Relaxed crystal structures

BaCu3O4 (Cmmm), relaxed in HSE06:
{"group": "Cmmm", "cell": {"a": 5.525, "b": 11.002, "c": 3.958}, "sites": [["Ba", "2a", 0, 0, 0], ["Cu", "2c", 0.5, 0, 0.5], ["Cu", "4j", 0, 0.2475, 0.5], ["O", "8q", 0.242, 0.3726, 0.5]]}

ZnNi3O4 (Pm-3m), relaxed in HSE06:
{"group": "Pm-3m", "cell": {"a": 4.199}, "sites": [["Zn", "1a", 0, 0, 0], ["Ni", "3c", 0, 0.5, 0.5], ["O", "1b", 0.5, 0.5, 0.5], ["O", "3d", 0.5, 0, 0]]}

ZnV3O4 (Pm-3m), relaxed in HSE06:
{"group": "Pm-3m", "cell": {"a": 4.299}, "sites": [["Zn", "1a", 0, 0, 0], ["V", "3c", 0, 0.5, 0.5], ["O", "1b", 0.5, 0.5, 0.5], ["O", "3d", 0.5, 0, 0]]}

CaBe3O4 (P-62c), relaxed in HSE06:
{"group": "P-62c", "cell": {"a": 4.538, "c": 8.718}, "sites": [["Ca", "2d", "2/3", "1/3", 0.25], ["Be", "2a", 0, 0, 0], ["Be", "4f", "1/3", "2/3", 0.0707], ["O", "2c", "1/3", "2/3", 0.25], ["O", "6g", 0.3353, 0, 0]]}

CuNi3O4 (I4/mmm), relaxed in HSE06:
{"group": "I4/mmm", "cell": {"a": 4.118, "c": 8.678}, "sites": [["Cu", "2a", 0, 0, 0], ["Ni", "2b", 0, 0, 0.5], ["Ni", "4d", 0, 0.5, 0.25], ["O", "4c", 0, 0.5, 0], ["O", "4e", 0, 0, 0.2611]]}

Ni3CoO4 (I4/mmm), relaxed in HSE06:
{"group": "I4/mmm", "cell": {"a": 4.193, "c": 8.397}, "sites": [["Co", "2a", 0, 0, 0], ["Ni", "2b", 0, 0, 0.5], ["Ni", "4d", 0, 0.5, 0.25], ["O", "4c", 0, 0.5, 0], ["O", "4e", 0, 0, 0.2533]]}

LiNi3O4 (Cmmm), relaxed in HSE06:
{"group": "Cmmm", "cell": {"a": 8.334, "b": 5.891, "c": 2.851}, "sites": [["Li", "2a", 0, 0, 0], ["Ni", "2b", 0.5, 0, 0], ["Ni", "4f", 0.25, 0.25, 0.5], ["O", "4g", 0.247, 0, 0], ["O", "4j", 0, 0.2861, 0.5]]}

BeNi3O4 (R3m), relaxed in HSE06:
{"group": "R3m", "cell": {"a": 2.915, "c": 28.713}, "sites": [["Be", "3a", 0, 0, 0.9446], ["Ni", "3a", 0, 0, 0.6987], ["Ni", "3a", 0, 0, 0.1177], ["Ni", "3a", 0, 0, 0.5365], ["O", "3a", 0, 0, -0.0038], ["O", "3a", 0, 0, 0.4128], ["O", "3a", 0, 0, 0.8316], ["O", "3a", 0, 0, 0.2525]]}

Cu3GeO4 (C2/m), relaxed in HSE06:
{"group": "C2/m", "cell": {"a": 11.531, "b": 2.881, "c": 5.591, "beta": 103.38}, "sites": [["Ge", "2a", 0, 0, 0], ["Cu", "2d", 0, 0.5, 0.5], ["Cu", "4i", 0.2376, 0, 0.7857], ["O", "4i", 0.5979, 0, 0.1512], ["O", "4i", 0.0722, 0, 0.7243]]}

Ni3CoO4 (R-3m), relaxed in HSE06:
{"group": "R-3m", "cell": {"a": 2.968, "c": 28.997}, "sites": [["Co", "3a", 0, 0, 0], ["Ni", "3b", 0, 0, 0.5], ["Ni", "6c", 0, 0, 0.2493], ["O", "6c", 0, 0, 0.1254], ["O", "6c", 0, 0, 0.3761]]}

Ni3CoO4 (Cmmm), relaxed in HSE06:
{"group": "Cmmm", "cell": {"a": 8.394, "b": 5.925, "c": 2.968}, "sites": [["Co", "2a", 0, 0, 0], ["Ni", "2b", 0.5, 0, 0], ["Ni", "4f", 0.25, 0.25, 0.5], ["O", "4g", 0.2518, 0, 0], ["O", "4j", 0, 0.2527, 0.5]]}
